Relaxed structures from a DFT study of Zn on Ga's site at the antiphase boundary on (110) in GaP (F-43m); after sliding sideways from the ideal structure

They can include metastable forms, forms that only their symmetry keeps from distorting, and reference structures, such as a clean host or a free molecule. Many lattices were held, and may come from another functional. Learned potentials proposed many of the starting structures, and made any amorphous part.

A periodic cell with the fault and a point defect at one site (107 Ga, 108 P and 1 Zn atoms, charge -1), relaxed in r2SCAN:
216
Lattice="0 10.9329 0 -11.5961 0 0 0 0 34.8195" pbc="T T T"
P -7.729 4.303 0.944
P -3.866 4.303 0.944
P 0 4.304 0.948
P -7.734 9.776 0.949
P -3.862 9.776 0.948
P 0 9.775 0.933
Ga -9.664 2.936 0.978
Ga -5.798 2.937 0.971
Ga -1.931 2.935 0.979
Ga -9.667 8.406 0.971
Ga -5.798 8.415 0.969
Ga -1.929 8.406 0.971
Ga -7.738 0.211 2.882
Ga -3.859 0.211 2.881
Ga 0 0.185 2.882
P -9.67 1.576 2.917
P -5.799 1.572 2.911
P -1.926 1.575 2.918
Ga -7.727 5.679 2.868
Ga -3.869 5.679 2.869
Ga 0 5.673 2.879
P -9.66 7.036 2.907
P -5.798 7.05 2.906
P -1.936 7.036 2.906
P -7.727 4.325 4.784
P -3.87 4.324 4.785
P 0 4.31 4.792
Ga -9.688 8.436 4.843
Ga -1.909 8.435 4.843
P -7.738 9.781 4.795
P -3.858 9.782 4.795
P -0.001 9.788 4.794
Ga -9.654 2.953 4.875
Ga -5.799 2.962 4.852
Ga -1.943 2.953 4.876
Ga -5.798 8.436 4.85
Zn -0.002 0.134 6.745
Ga -7.752 0.11 6.801
Ga -3.846 0.11 6.802
P -9.679 1.499 6.763
P -5.799 1.498 6.76
P -1.921 1.5 6.764
Ga -7.734 5.559 6.8
Ga -3.864 5.559 6.8
Ga -0.001 5.557 6.801
P -9.664 6.975 6.764
P -5.799 6.975 6.762
P -1.934 6.974 6.764
Ga -0.001 9.533 8.544
Ga -7.734 4.01 8.646
Ga -3.864 4.009 8.646
Ga -0.001 4 8.642
Ga -7.745 9.471 8.631
Ga -3.852 9.472 8.632
P -9.655 2.598 8.676
P -5.8 2.594 8.68
P -1.942 2.598 8.677
P -9.677 8.06 8.691
P -5.798 8.067 8.684
P -1.921 8.059 8.691
Ga -9.679 1.136 10.583
Ga -5.799 1.134 10.589
Ga -1.918 1.136 10.583
Ga -9.66 6.603 10.586
Ga -5.798 6.61 10.596
Ga -1.938 6.603 10.587
P -7.737 10.715 10.648
P -3.861 10.715 10.649
P -0.001 10.695 10.639
P -7.725 5.246 10.662
P -3.872 5.245 10.661
P -0.001 5.247 10.654
P -9.664 2.519 12.533
P -5.799 2.515 12.537
P -1.933 2.519 12.533
P -9.666 7.989 12.532
P -5.798 7.995 12.537
P -1.931 7.989 12.534
Ga -7.731 3.883 12.572
Ga -3.867 3.883 12.572
Ga 0 3.887 12.567
Ga -7.735 9.358 12.565
Ga -3.862 9.358 12.566
Ga -0.001 9.365 12.564
Ga -9.666 1.158 14.475
Ga -5.799 1.153 14.477
Ga -1.931 1.158 14.475
P -7.731 5.258 14.498
P -3.867 5.258 14.498
P -0.001 5.258 14.497
Ga -9.664 6.626 14.471
Ga -5.799 6.625 14.474
Ga -1.933 6.625 14.472
P -7.734 10.723 14.498
P -3.864 10.724 14.499
P -0.001 10.723 14.503
P -9.664 2.524 16.424
P -5.799 2.523 16.424
P -1.933 2.525 16.424
Ga -7.731 3.893 16.418
Ga -3.866 3.892 16.419
Ga -0.001 3.893 16.418
P -9.665 7.989 16.423
P -5.799 7.99 16.423
P -1.933 7.989 16.424
Ga -7.733 9.358 16.418
Ga -3.865 9.358 16.418
Ga -0.001 9.359 16.421
P -7.731 5.259 18.349
P -3.867 5.259 18.349
P -0.001 5.259 18.349
P -7.732 10.725 18.349
P -3.866 10.725 18.349
Ga -9.664 1.16 18.362
Ga -5.799 1.159 18.362
Ga -1.933 1.16 18.362
Ga -9.664 6.626 18.362
Ga -5.799 6.626 18.362
Ga -1.934 6.626 18.362
P -0.001 10.726 18.352
P -9.664 2.525 20.312
P -5.799 2.524 20.312
P -1.934 2.525 20.312
Ga -7.731 3.892 20.269
Ga -3.866 3.892 20.269
Ga -0.001 3.893 20.269
P -9.664 7.991 20.313
P -5.799 7.992 20.312
P -1.933 7.991 20.313
Ga -7.732 9.359 20.269
Ga -3.866 9.359 20.269
Ga -0.001 9.359 20.271
Ga -9.664 1.142 22.247
Ga -5.799 1.142 22.247
Ga -1.933 1.143 22.247
P -7.731 5.248 22.195
P -3.866 5.248 22.195
P 0 5.248 22.195
Ga -9.664 6.609 22.247
Ga -5.799 6.609 22.247
Ga -1.933 6.609 22.247
P -7.731 10.714 22.195
P -3.866 10.714 22.195
P -0.001 10.714 22.196
P -9.663 2.591 24.169
P -5.798 2.591 24.169
P -1.933 2.591 24.169
Ga -7.731 4.011 24.208
Ga -3.866 4.011 24.208
Ga 0 4.01 24.208
P -9.663 8.058 24.169
P -5.798 8.058 24.17
P -1.933 8.058 24.169
Ga -7.731 9.477 24.208
Ga -3.865 9.477 24.208
Ga 0 9.477 24.207
Ga -7.731 0.085 26.057
Ga -3.865 0.085 26.057
Ga 0 0.086 26.055
P -9.663 1.505 26.095
P -5.798 1.505 26.095
P -1.932 1.505 26.095
Ga -7.73 5.552 26.057
Ga -3.865 5.552 26.057
Ga 0 5.552 26.057
P -9.663 6.971 26.094
P -5.798 6.971 26.095
P -1.932 6.971 26.094
Ga -9.663 2.955 28.017
Ga -5.797 2.955 28.017
Ga -1.932 2.955 28.017
Ga -9.663 8.421 28.017
Ga -5.797 8.422 28.017
Ga -1.932 8.421 28.017
P -7.73 4.316 28.068
P -3.865 4.316 28.068
P 0.001 4.316 28.069
P -7.73 9.782 28.069
P -3.865 9.782 28.069
P 0.001 9.782 28.066
Ga -7.731 0.205 29.995
Ga -3.864 0.205 29.995
Ga 0.001 0.206 29.991
P -9.663 1.574 29.952
P -5.797 1.572 29.952
P -1.932 1.574 29.952
Ga -7.73 5.672 29.994
Ga -3.865 5.672 29.995
Ga 0.001 5.672 29.995
P -9.662 7.039 29.951
P -5.797 7.04 29.952
P -1.932 7.039 29.951
Ga -9.663 2.939 31.903
Ga -5.798 2.938 31.903
Ga -1.932 2.94 31.903
P -7.729 4.306 31.915
P -3.866 4.306 31.915
P 0.001 4.306 31.916
Ga -9.663 8.405 31.902
Ga -5.797 8.406 31.903
Ga -1.932 8.404 31.902
P -7.731 9.772 31.916
P -3.864 9.772 31.915
P 0.001 9.772 31.908
Ga -7.733 0.207 33.847
Ga -3.862 0.207 33.847
Ga 0.001 0.206 33.838
P -9.664 1.576 33.841
P -5.797 1.572 33.839
P -1.931 1.576 33.841
Ga -7.73 5.673 33.846
Ga -3.865 5.672 33.846
Ga 0.001 5.672 33.849
P -9.662 7.041 33.84
P -5.797 7.043 33.842
P -1.933 7.04 33.84

A periodic cell with the fault and a point defect at one site (107 Ga, 108 P and 1 Zn atoms, charge -1), relaxed in r2SCAN:
216
Lattice="0 10.9329 0 -11.5961 0 0 0 0 34.8195" pbc="T T T"
P -3.861 4.308 0.948
P -11.594 9.768 0.941
P -7.724 9.768 0.94
P -3.861 9.782 0.943
Ga -9.659 2.92 0.986
Ga -5.799 2.945 0.974
Ga -1.923 2.945 0.974
P -11.587 4.307 0.952
P -7.732 4.307 0.953
Ga -9.659 8.404 0.971
Ga -5.79 8.413 0.963
Ga -1.932 8.412 0.963
Ga -11.564 0.222 2.858
Ga -7.752 0.222 2.858
Ga -3.86 0.225 2.871
P -9.659 1.583 2.916
P -5.801 1.577 2.91
P -1.92 1.576 2.91
Ga -7.717 5.669 2.896
Ga -3.861 5.685 2.875
Ga -0.004 5.669 2.896
P -9.658 7.036 2.907
P -5.792 7.052 2.901
P -1.929 7.051 2.901
Zn -9.657 2.95 4.848
Ga -5.815 2.992 4.839
Ga -1.905 2.991 4.839
P -11.573 4.307 4.785
P -7.743 4.308 4.785
P -3.86 4.314 4.785
Ga -9.658 8.427 4.84
Ga -5.799 8.436 4.841
Ga -1.923 8.436 4.841
P -11.587 9.792 4.785
P -7.73 9.793 4.786
P -3.861 9.79 4.787
Ga -11.567 0.102 6.801
Ga -7.751 0.102 6.801
Ga -3.861 0.104 6.792
P -9.659 1.521 6.756
P -5.801 1.509 6.752
P -1.921 1.509 6.753
Ga -7.721 5.546 6.767
Ga -0.001 5.545 6.768
Ga -3.861 5.56 6.788
P -9.659 6.965 6.756
P -5.794 6.976 6.761
P -1.927 6.976 6.761
Ga -11.582 4.01 8.626
Ga -7.738 4.01 8.626
Ga -3.862 4.008 8.632
Ga -7.723 9.475 8.63
Ga -3.862 9.483 8.635
Ga -0.001 9.474 8.63
P -9.66 2.58 8.689
P -5.798 2.594 8.679
P -1.927 2.594 8.679
P -9.66 8.057 8.678
P -5.79 8.06 8.686
P -1.935 8.06 8.685
Ga -9.662 1.146 10.596
Ga -5.799 1.141 10.59
Ga -1.928 1.141 10.59
Ga -9.662 6.607 10.59
Ga -5.795 6.604 10.592
Ga -1.932 6.604 10.592
P -11.594 5.246 10.65
P -7.729 5.246 10.65
P -3.864 5.243 10.654
P -11.593 10.712 10.653
P -7.73 10.713 10.653
P -3.864 10.717 10.655
P -9.664 2.524 12.544
P -5.8 2.523 12.537
P -1.932 2.523 12.537
P -9.664 7.99 12.536
P -5.798 7.989 12.537
P -1.933 7.989 12.537
Ga -7.732 3.892 12.569
Ga -3.866 3.888 12.57
Ga 0.001 3.892 12.569
Ga -7.731 9.358 12.569
Ga -3.866 9.357 12.569
Ga -0.001 9.358 12.569
Ga -9.666 1.159 14.481
Ga -5.801 1.158 14.476
Ga -1.934 1.158 14.476
P -7.733 5.259 14.499
P -3.868 5.258 14.499
P -0.002 5.259 14.499
Ga -9.666 6.626 14.476
Ga -5.8 6.625 14.477
Ga -1.935 6.625 14.477
P -7.733 10.724 14.5
P -3.868 10.725 14.5
P -0.002 10.724 14.5
P -9.667 2.524 16.428
P -5.802 2.524 16.425
P -1.936 2.524 16.425
Ga -7.735 3.893 16.42
Ga -3.869 3.893 16.42
Ga -0.004 3.893 16.42
P -9.667 7.991 16.426
P -5.802 7.99 16.426
P -1.937 7.991 16.426
Ga -7.734 9.359 16.421
Ga -3.869 9.36 16.421
Ga -0.004 9.359 16.421
Ga -9.669 1.159 18.366
Ga -5.803 1.159 18.365
Ga -1.938 1.159 18.365
P -7.736 5.258 18.351
P -3.871 5.258 18.35
P -0.005 5.259 18.351
Ga -9.669 6.625 18.364
Ga -5.803 6.625 18.365
Ga -1.938 6.625 18.365
P -7.736 10.725 18.351
P -3.871 10.725 18.35
P -0.005 10.725 18.351
P -9.669 2.524 20.314
P -5.804 2.524 20.313
P -1.939 2.524 20.313
Ga -7.737 3.892 20.272
Ga -3.871 3.891 20.272
Ga -0.006 3.892 20.272
P -9.669 7.99 20.313
P -5.804 7.99 20.313
P -1.939 7.99 20.313
Ga -7.737 9.358 20.272
Ga -3.871 9.358 20.272
Ga -0.006 9.358 20.272
Ga -9.67 1.141 22.25
Ga -5.804 1.141 22.25
Ga -1.939 1.141 22.25
P -7.737 5.247 22.197
P -3.872 5.246 22.197
P -0.006 5.247 22.197
Ga -9.67 6.608 22.25
Ga -5.804 6.608 22.25
Ga -1.939 6.608 22.25
P -7.737 10.713 22.197
P -3.872 10.713 22.197
P -0.006 10.713 22.197
P -9.67 2.59 24.169
P -5.804 2.59 24.17
P -1.939 2.59 24.17
Ga -7.737 4.009 24.21
Ga -3.871 4.009 24.21
Ga -0.006 4.009 24.21
P -9.67 8.056 24.17
P -5.804 8.056 24.17
P -1.939 8.056 24.17
Ga -7.737 9.476 24.21
Ga -3.871 9.476 24.21
Ga -0.006 9.476 24.21
Ga -7.736 0.085 26.058
Ga -3.871 0.085 26.059
Ga -0.005 0.085 26.058
P -9.669 1.504 26.094
P -5.803 1.504 26.095
P -1.938 1.504 26.095
Ga -7.736 5.551 26.059
Ga -3.871 5.551 26.059
Ga -0.005 5.551 26.059
P -9.669 6.97 26.095
P -5.803 6.97 26.095
P -1.938 6.97 26.095
Ga -9.667 2.954 28.017
Ga -5.802 2.954 28.019
Ga -1.936 2.954 28.02
Ga -9.667 8.42 28.019
Ga -5.801 8.42 28.019
Ga -1.936 8.42 28.019
P -7.734 4.315 28.069
P -3.869 4.314 28.069
P -0.004 4.315 28.069
P -7.734 9.781 28.067
P -3.869 9.781 28.068
P -0.004 9.781 28.068
P -9.665 1.571 29.947
Ga -7.733 0.204 29.995
Ga -3.867 0.204 29.996
Ga -0.001 0.204 29.995
P -5.8 1.571 29.951
P -1.934 1.571 29.951
Ga -7.732 5.671 29.998
Ga -3.867 5.671 29.997
Ga -0.002 5.671 29.998
P -9.665 7.039 29.951
P -5.799 7.038 29.951
P -1.935 7.038 29.951
Ga -9.663 2.937 31.9
Ga -5.799 2.938 31.904
Ga -1.93 2.938 31.904
P -11.595 4.306 31.915
P -7.731 4.306 31.915
P -3.865 4.303 31.914
Ga -9.663 8.403 31.905
Ga -5.797 8.404 31.904
Ga -1.932 8.404 31.904
P -7.73 9.771 31.913
P -3.865 9.772 31.915
P 0.001 9.771 31.914
Ga -11.59 0.207 33.846
Ga -7.731 0.207 33.846
Ga -3.863 0.213 33.845
P -9.661 1.578 33.833
P -5.797 1.577 33.841
P -1.928 1.577 33.841
Ga -3.863 5.67 33.846
P -9.661 7.038 33.839
P -5.794 7.038 33.838
P -1.931 7.038 33.838
Ga -11.593 5.668 33.853
Ga -7.728 5.668 33.853

A periodic cell with the fault and a point defect at one site (107 Ga, 108 P and 1 Zn atoms, charge -1), relaxed in r2SCAN:
216
Lattice="0 10.9329 0 -11.5961 0 0 0 0 34.8195" pbc="T T T"
P -7.73 4.313 0.938
P -3.867 4.313 0.939
P 0 4.301 0.944
Ga -9.657 2.934 0.991
Ga -5.798 2.948 0.97
Ga -1.94 2.933 0.991
Ga -9.689 8.42 0.953
Ga -5.798 8.423 0.964
Ga -1.906 8.421 0.954
P -11.595 9.779 0.956
P -7.738 9.774 0.951
P -3.858 9.774 0.95
Ga -7.752 0.238 2.866
Ga -3.845 0.237 2.866
Zn 0 0.208 2.86
P -9.681 1.566 2.904
P -5.798 1.57 2.904
P -1.916 1.564 2.904
Ga -7.734 5.683 2.863
Ga -3.862 5.684 2.863
Ga 0 5.678 2.863
P -9.665 7.047 2.902
P -5.798 7.047 2.902
P -1.931 7.047 2.902
Ga -9.655 2.951 4.806
Ga -5.798 2.964 4.828
Ga -1.942 2.951 4.805
P -7.728 4.326 4.788
P -3.868 4.326 4.788
P 0 4.312 4.782
Ga -9.691 8.435 4.843
Ga -5.798 8.438 4.833
Ga -1.904 8.435 4.843
P -7.739 9.782 4.777
P -3.857 9.781 4.778
P 0.001 9.791 4.769
P -9.668 1.505 6.748
P -1.928 1.505 6.748
Ga -7.737 0.089 6.782
Ga -3.859 0.089 6.782
Ga 0 0.069 6.775
P -5.798 1.503 6.753
Ga -7.727 5.556 6.795
Ga -3.869 5.557 6.795
Ga 0 5.551 6.785
P -9.659 6.966 6.761
P -5.798 6.978 6.759
P -1.937 6.966 6.761
Ga -7.73 4.004 8.634
Ga -3.866 4.004 8.634
Ga 0 4.005 8.63
Ga -7.733 9.478 8.631
Ga -3.863 9.478 8.631
Ga 0 9.484 8.637
P -9.663 2.586 8.677
P -5.798 2.585 8.681
P -1.933 2.586 8.676
P -9.665 8.057 8.683
P -5.798 8.062 8.684
P -1.931 8.056 8.684
Ga -9.664 1.139 10.592
Ga -5.798 1.135 10.593
Ga -1.932 1.139 10.592
Ga -9.663 6.605 10.592
Ga -5.798 6.604 10.592
Ga -1.933 6.604 10.592
P -7.731 5.243 10.653
P -3.865 5.243 10.653
P 0 5.243 10.651
P -7.732 10.71 10.653
P -3.864 10.71 10.654
P 0 10.71 10.66
P -9.663 2.521 12.537
P -5.798 2.52 12.536
P -1.933 2.521 12.537
P -9.664 7.986 12.537
P -5.798 7.987 12.536
P -1.932 7.986 12.538
Ga -7.73 3.889 12.572
Ga -3.866 3.888 12.572
Ga 0 3.889 12.57
Ga -7.731 9.355 12.571
Ga -3.865 9.354 12.571
Ga 0 9.355 12.576
Ga -9.663 1.158 14.479
Ga -5.798 1.157 14.479
Ga -1.933 1.158 14.479
P -7.731 5.257 14.5
P -3.866 5.257 14.5
P 0 5.257 14.499
Ga -9.663 6.624 14.479
Ga -5.798 6.624 14.479
Ga -1.933 6.624 14.48
P -7.731 10.723 14.499
P -3.865 10.723 14.499
P 0 10.724 14.503
P -9.663 2.524 16.425
P -5.798 2.524 16.425
P -1.933 2.524 16.425
Ga -7.731 3.893 16.423
Ga -3.866 3.892 16.423
Ga 0 3.893 16.422
P -9.664 7.99 16.425
P -5.798 7.991 16.425
P -1.933 7.99 16.426
Ga -7.731 9.359 16.423
Ga -3.865 9.359 16.423
Ga 0 9.359 16.425
Ga -9.664 1.16 18.367
Ga -5.798 1.16 18.367
Ga -1.933 1.16 18.367
P -7.731 5.26 18.35
P -3.866 5.26 18.35
P 0 5.259 18.35
Ga -9.664 6.627 18.367
Ga -5.798 6.627 18.367
Ga -1.933 6.626 18.367
P -7.731 10.726 18.35
P -3.866 10.726 18.35
P 0 10.726 18.351
P -9.663 2.526 20.313
P -5.798 2.526 20.313
P -1.933 2.526 20.313
Ga -7.731 3.894 20.274
Ga -3.866 3.893 20.274
Ga 0 3.893 20.273
P -9.664 7.992 20.313
P -5.798 7.992 20.314
P -1.933 7.992 20.313
Ga -7.731 9.36 20.273
Ga -3.865 9.36 20.273
Ga 0 9.36 20.274
P -7.731 5.248 22.197
P -3.866 5.248 22.197
P 0 5.248 22.197
P -7.731 10.715 22.197
P -3.866 10.715 22.197
P 0 10.715 22.196
Ga -9.664 1.143 22.251
Ga -5.798 1.143 22.252
Ga -1.933 1.143 22.251
Ga -9.664 6.609 22.251
Ga -5.798 6.61 22.252
Ga -1.933 6.609 22.251
P -9.663 2.592 24.17
P -5.798 2.592 24.17
P -1.933 2.592 24.17
Ga -7.731 4.012 24.212
Ga -3.866 4.012 24.212
Ga 0 4.012 24.212
P -9.663 8.058 24.17
P -5.798 8.059 24.17
P -1.933 8.058 24.17
Ga -7.731 9.478 24.212
Ga -3.865 9.478 24.212
Ga 0 9.478 24.21
Ga -7.731 0.087 26.061
Ga -3.865 0.087 26.06
Ga 0 0.087 26.057
P -9.663 1.506 26.095
P -5.798 1.505 26.096
P -1.933 1.506 26.095
Ga -7.73 5.553 26.06
Ga -3.866 5.553 26.06
Ga 0 5.553 26.061
P -9.663 6.972 26.095
P -5.798 6.973 26.096
P -1.933 6.972 26.095
Ga -9.663 2.956 28.022
Ga -5.798 2.955 28.022
Ga -1.933 2.956 28.022
Ga -9.664 8.422 28.021
Ga -5.798 8.423 28.022
Ga -1.932 8.422 28.02
P -7.73 4.316 28.069
P -3.866 4.316 28.069
P 0 4.317 28.069
P -7.731 9.783 28.069
P -3.865 9.783 28.069
P 0 9.783 28.064
Ga -7.732 0.206 29.999
Ga -3.863 0.206 29.999
Ga 0 0.205 29.993
P -9.664 1.574 29.952
P -5.798 1.57 29.951
P -1.932 1.574 29.952
Ga -7.73 5.672 29.998
Ga -3.865 5.672 29.998
Ga 0 5.671 30
P -9.663 7.039 29.951
P -5.798 7.04 29.953
P -1.933 7.039 29.951
Ga -9.664 2.934 31.912
Ga -5.798 2.936 31.905
Ga -1.932 2.934 31.912
P -7.73 4.302 31.913
P -3.866 4.302 31.913
P 0 4.303 31.916
Ga -9.666 8.406 31.904
Ga -5.798 8.413 31.903
Ga -1.929 8.406 31.904
P -7.733 9.775 31.917
P -3.863 9.775 31.917
P 0 9.775 31.907
P -9.67 1.574 33.847
P -5.798 1.573 33.843
P -1.926 1.574 33.847
Ga -7.727 5.677 33.84
Ga -3.868 5.677 33.84
Ga 0 5.672 33.848
P -9.66 7.035 33.834
P -5.798 7.048 33.837
P -1.936 7.036 33.834
Ga -7.737 0.21 33.853
Ga -3.859 0.21 33.853
Ga 0 0.183 33.862

A periodic cell with the fault and a point defect at one site (107 Ga, 108 P and 1 Zn atoms, charge -1), relaxed in r2SCAN:
216
Lattice="0 10.9329 0 -11.5961 0 0 0 0 34.8195" pbc="T T T"
P -11.578 4.301 0.941
P -7.75 4.302 0.941
P -3.867 4.307 0.941
P -11.594 9.785 0.943
P -7.735 9.785 0.943
P -3.866 9.785 0.942
Zn -9.664 2.941 0.961
Ga -5.822 2.979 0.958
Ga -1.911 2.978 0.958
Ga -9.665 8.415 0.959
Ga -5.803 8.423 0.958
Ga -1.93 8.423 0.958
Ga -7.723 5.671 2.831
Ga -0.009 5.67 2.831
Ga -11.572 0.224 2.871
Ga -7.756 0.224 2.871
Ga -3.866 0.229 2.859
P -9.663 1.583 2.895
P -5.806 1.58 2.895
P -1.925 1.58 2.895
Ga -3.866 5.686 2.853
P -9.664 7.037 2.899
P -5.798 7.051 2.904
P -1.934 7.051 2.903
Ga -9.664 2.94 4.811
Ga -5.804 2.964 4.823
Ga -1.927 2.964 4.823
P -11.591 4.321 4.773
P -7.736 4.321 4.773
P -3.866 4.32 4.778
Ga -9.664 8.423 4.825
Ga -5.794 8.428 4.833
Ga -1.937 8.428 4.833
P -7.727 9.777 4.786
P -3.866 9.792 4.783
P -0.004 9.777 4.786
Ga -11.593 0.09 6.786
Ga -7.734 0.09 6.786
Ga -3.865 0.094 6.788
P -9.663 1.512 6.759
P -5.8 1.509 6.754
P -1.931 1.509 6.754
Ga -7.732 5.551 6.78
Ga -3.865 5.552 6.787
Ga 0.001 5.55 6.78
P -9.663 6.971 6.754
P -5.797 6.97 6.756
P -1.934 6.97 6.756
Ga -11.594 4.012 8.633
Ga -7.732 4.012 8.633
Ga -3.865 4.009 8.634
Ga -7.731 9.479 8.633
Ga -3.865 9.479 8.633
Ga 0 9.479 8.633
P -9.663 2.591 8.687
P -5.799 2.592 8.681
P -1.931 2.592 8.681
P -9.663 8.058 8.679
P -5.798 8.058 8.68
P -1.933 8.058 8.68
Ga -9.663 1.141 10.597
Ga -5.799 1.14 10.593
Ga -1.932 1.141 10.593
Ga -9.663 6.609 10.593
Ga -5.798 6.609 10.594
Ga -1.933 6.609 10.594
P -7.73 5.248 10.653
P -3.865 5.247 10.652
P 0 5.248 10.652
P -7.731 10.712 10.655
P -3.865 10.713 10.653
P 0 10.712 10.655
P -9.663 2.524 12.54
P -5.798 2.523 12.537
P -1.933 2.523 12.537
P -9.663 7.99 12.538
P -5.798 7.99 12.538
P -1.933 7.99 12.538
Ga -7.731 3.892 12.572
Ga -3.865 3.891 12.571
Ga 0 3.892 12.572
Ga -7.731 9.357 12.573
Ga -3.865 9.358 12.573
Ga 0 9.357 12.573
Ga -9.663 1.159 14.481
Ga -5.798 1.159 14.48
Ga -1.933 1.158 14.48
P -7.731 5.257 14.501
P -3.865 5.257 14.501
P 0 5.257 14.501
Ga -9.663 6.624 14.48
Ga -5.798 6.624 14.48
Ga -1.933 6.624 14.48
P -7.731 10.724 14.501
P -3.865 10.724 14.501
P 0 10.724 14.501
P -9.664 2.522 16.427
P -5.798 2.522 16.427
P -1.933 2.522 16.427
Ga -7.731 3.891 16.424
Ga -3.865 3.891 16.424
Ga 0 3.891 16.424
P -9.664 7.988 16.427
P -5.798 7.988 16.427
P -1.933 7.988 16.427
Ga -7.731 9.357 16.424
Ga -3.866 9.358 16.424
Ga 0 9.357 16.424
Ga -9.664 1.157 18.369
Ga -5.798 1.157 18.369
Ga -1.933 1.157 18.369
P -7.731 5.256 18.352
P -3.865 5.256 18.352
P 0 5.256 18.352
Ga -9.664 6.623 18.369
Ga -5.798 6.623 18.369
Ga -1.933 6.623 18.369
P -7.731 10.722 18.352
P -3.865 10.722 18.352
P 0 10.722 18.352
P -9.664 2.521 20.314
P -5.798 2.521 20.315
P -1.933 2.521 20.315
Ga -7.731 3.889 20.276
Ga -3.866 3.889 20.276
Ga 0 3.889 20.276
P -9.664 7.987 20.315
P -5.798 7.987 20.315
P -1.933 7.987 20.315
Ga -7.731 9.355 20.276
Ga -3.866 9.355 20.276
Ga 0 9.355 20.276
P -7.731 5.243 22.199
P -3.866 5.243 22.199
P -0.001 5.243 22.199
P -7.731 10.71 22.198
P -3.866 10.71 22.198
P 0 10.71 22.198
Ga -9.664 1.139 22.254
Ga -5.799 1.138 22.255
Ga -1.933 1.139 22.255
Ga -9.664 6.605 22.255
Ga -5.798 6.605 22.255
Ga -1.933 6.605 22.255
P -9.664 2.588 24.17
P -5.799 2.587 24.172
P -1.933 2.587 24.172
Ga -7.732 4.008 24.216
Ga -3.866 4.007 24.216
Ga 0 4.008 24.216
P -9.664 8.054 24.172
P -5.798 8.054 24.172
P -1.934 8.054 24.172
Ga -7.731 9.474 24.215
Ga -3.866 9.474 24.215
Ga -0.001 9.474 24.215
Ga -7.732 0.083 26.063
Ga -3.866 0.083 26.064
Ga 0 0.083 26.063
P -9.664 1.503 26.095
P -5.799 1.502 26.098
P -1.933 1.502 26.098
Ga -3.866 5.55 26.064
Ga -7.732 5.55 26.065
Ga -0.001 5.55 26.065
P -9.664 6.969 26.098
P -5.799 6.969 26.097
P -1.934 6.969 26.098
Ga -9.664 2.954 28.021
Ga -5.801 2.955 28.025
Ga -1.932 2.954 28.025
Ga -9.664 8.42 28.026
Ga -5.799 8.42 28.025
Ga -1.934 8.42 28.025
P -7.732 4.316 28.072
P -3.866 4.312 28.071
P 0 4.316 28.072
P -7.731 9.78 28.071
P -3.866 9.782 28.073
P -0.001 9.78 28.071
P -9.664 1.575 29.947
Ga -11.594 0.207 30
Ga -7.735 0.207 30
Ga -3.866 0.214 29.998
P -5.802 1.576 29.956
P -1.931 1.576 29.956
Ga -7.732 5.668 30.007
Ga -3.866 5.67 30
Ga -0.001 5.669 30.007
P -9.664 7.037 29.955
P -5.798 7.036 29.953
P -1.935 7.036 29.953
Ga -9.664 2.918 31.922
Ga -5.805 2.946 31.911
Ga -1.928 2.946 31.911
P -11.591 4.308 31.924
P -7.738 4.308 31.924
P -3.866 4.308 31.92
Ga -9.664 8.406 31.908
Ga -5.795 8.413 31.899
Ga -1.938 8.413 31.899
P -7.729 9.768 31.913
P -3.866 9.783 31.914
P -0.004 9.768 31.913
Ga -11.571 0.224 33.832
Ga -7.758 0.224 33.832
Ga -3.866 0.228 33.842
P -9.664 1.584 33.849
P -5.807 1.579 33.845
P -1.926 1.58 33.845
Ga -3.866 5.685 33.847
P -9.665 7.038 33.841
P -5.798 7.052 33.835
P -1.935 7.053 33.835
Ga -7.724 5.67 33.868
Ga -0.009 5.67 33.868
